Relaxed structures from a DFT study of these cases:
- Sc in place of one Ir atom in the top plane of the Ir(111) surface
- Sc in place of one Ir atom 2.2 Å below the Ir(111) surface
- Sc in place of one Ir atom 4.4 Å below the Ir(111) surface

They can include metastable forms, forms that only their symmetry keeps from distorting, and reference structures, such as a clean host or a free molecule. Many lattices were held, and may come from another functional. Learned potentials proposed many of the starting structures, and made any amorphous part.

A slab (53 Ir and 1 Sc atoms), relaxed in rev-vdW-DF2 with the first 18 atoms held:
54
Lattice="8.1915 0 0 -4.0958 7.0941 0 0 0 24.6" pbc="T T F"
Ir 1.365 0.788 5.5
Ir 4.096 0.788 5.5
Ir 6.826 0.788 5.5
Ir 0 3.153 5.5
Ir 2.731 3.153 5.5
Ir 5.461 3.153 5.5
Ir -1.365 5.518 5.5
Ir 1.365 5.518 5.5
Ir 4.096 5.518 5.5
Ir 0 0 7.73
Ir 2.731 0 7.73
Ir 5.461 0 7.73
Ir -1.365 2.365 7.73
Ir 1.365 2.365 7.73
Ir 4.096 2.365 7.73
Ir -2.73 4.729 7.73
Ir 0 4.729 7.73
Ir 2.73 4.729 7.73
Ir 0.003 1.573 9.935
Ir 2.73 1.576 9.945
Ir 5.458 1.573 9.935
Ir 1.369 3.94 9.935
Ir 4.091 3.94 9.935
Ir -2.732 6.31 9.935
Ir 0.001 6.31 9.935
Ir 2.73 6.306 9.937
Ir -1.366 3.941 9.954
Ir 1.363 0.786 12.177
Ir 4.098 0.786 12.177
Ir 6.826 0.791 12.173
Ir 0.002 3.151 12.155
Ir 2.73 3.155 12.177
Ir 5.459 3.151 12.155
Ir -1.366 5.519 12.155
Ir 1.362 5.516 12.173
Ir 4.098 5.516 12.173
Ir 0.017 0.01 14.398
Ir 2.73 0.024 14.425
Ir 5.443 0.01 14.398
Ir -1.366 2.382 14.363
Ir 1.385 2.353 14.425
Ir 4.074 2.353 14.425
Ir -2.715 4.72 14.363
Ir -0.017 4.72 14.363
Ir 2.73 4.709 14.398
Ir -0.03 1.561 16.559
Ir 5.488 1.559 16.56
Ir -1.367 3.941 16.555
Ir 1.363 3.974 16.56
Ir 4.094 3.973 16.56
Ir -2.76 6.289 16.56
Ir 0.027 6.289 16.56
Ir 2.73 6.306 16.584
Sc 2.729 1.576 16.979

A slab (53 Ir and 1 Sc atoms), relaxed in rev-vdW-DF2 with the first 18 atoms held:
54
Lattice="8.1915 0 0 -4.0958 7.0941 0 0 0 24.6" pbc="T T F"
Ir 1.365 0.788 5.5
Ir 4.096 0.788 5.5
Ir 6.826 0.788 5.5
Ir 0 3.153 5.5
Ir 2.731 3.153 5.5
Ir 5.461 3.153 5.5
Ir -1.365 5.518 5.5
Ir 1.365 5.518 5.5
Ir 4.096 5.518 5.5
Ir 0 0 7.73
Ir 2.731 0 7.73
Ir 5.461 0 7.73
Ir -1.365 2.365 7.73
Ir 1.365 2.365 7.73
Ir 4.096 2.365 7.73
Ir -2.73 4.729 7.73
Ir 0 4.729 7.73
Ir 2.73 4.729 7.73
Ir 0.004 1.578 9.927
Ir 2.727 1.578 9.927
Ir 5.461 1.578 9.939
Ir -1.361 3.939 9.943
Ir 1.365 3.936 9.927
Ir 4.092 3.939 9.942
Ir -2.73 6.31 9.942
Ir -0.001 6.304 9.939
Ir 2.732 6.304 9.939
Ir 1.366 0.782 12.184
Ir 4.089 0.791 12.156
Ir 6.834 0.791 12.156
Ir 5.462 3.137 12.179
Ir -0.003 3.154 12.184
Ir 2.735 3.154 12.184
Ir -1.352 5.524 12.179
Ir 1.366 5.508 12.156
Ir 4.084 5.524 12.179
Ir 2.747 0.001 14.394
Ir 8.176 0 14.394
Ir 4.103 2.348 14.394
Ir 6.821 2.347 14.393
Ir 1.366 2.363 14.398
Ir -2.73 4.728 14.399
Ir 0.01 4.74 14.393
Ir 2.722 4.74 14.393
Sc 1.366 7.091 14.465
Ir -0.047 1.547 16.569
Ir 2.78 1.548 16.57
Ir 5.462 1.608 16.627
Ir -1.334 3.919 16.557
Ir 4.067 3.922 16.558
Ir 1.367 3.996 16.569
Ir -2.729 6.342 16.558
Ir -0.031 6.286 16.628
Ir 2.764 6.285 16.628

A slab (53 Ir and 1 Sc atoms), relaxed in rev-vdW-DF2 with the first 18 atoms held:
54
Lattice="8.1915 0 0 -4.0958 7.0941 0 0 0 24.6" pbc="T T F"
Ir 1.365 0.788 5.5
Ir 4.096 0.788 5.5
Ir 6.826 0.788 5.5
Ir 0 3.153 5.5
Ir 2.731 3.153 5.5
Ir 5.461 3.153 5.5
Ir -1.365 5.518 5.5
Ir 1.365 5.518 5.5
Ir 4.096 5.518 5.5
Ir 0 0 7.73
Ir 2.731 0 7.73
Ir 5.461 0 7.73
Ir -1.365 2.365 7.73
Ir 1.365 2.365 7.73
Ir 4.096 2.365 7.73
Ir -2.73 4.729 7.73
Ir 0 4.729 7.73
Ir 2.73 4.729 7.73
Ir -1.365 3.933 9.928
Ir -2.737 6.31 9.928
Ir 0.007 6.31 9.928
Ir -0.003 1.574 9.952
Ir 2.73 1.568 9.956
Ir 5.464 1.575 9.952
Ir 1.358 3.945 9.956
Ir 4.103 3.945 9.956
Ir 2.731 6.309 9.952
Ir 1.374 0.78 12.188
Ir 4.087 0.78 12.188
Ir 6.826 0.788 12.192
Ir -0.003 3.164 12.188
Ir 2.73 3.152 12.177
Ir 5.463 3.164 12.188
Sc -1.365 5.517 12.188
Ir 1.355 5.513 12.188
Ir 4.107 5.513 12.188
Ir -1.365 2.372 14.392
Ir 1.37 2.367 14.403
Ir 4.09 2.368 14.402
Ir 0.002 4.728 14.449
Ir 2.73 4.722 14.402
Ir -4.089 7.089 14.392
Ir 1.359 7.09 14.392
Ir 2.731 0.002 14.451
Ir 5.459 4.728 14.451
Ir 0 1.576 16.582
Ir 2.731 1.608 16.626
Ir 5.461 1.576 16.582
Ir -1.364 3.935 16.609
Ir 1.393 3.925 16.627
Ir 4.068 3.924 16.626
Ir -2.735 6.308 16.61
Ir 0.006 6.307 16.609
Ir 2.731 6.305 16.582
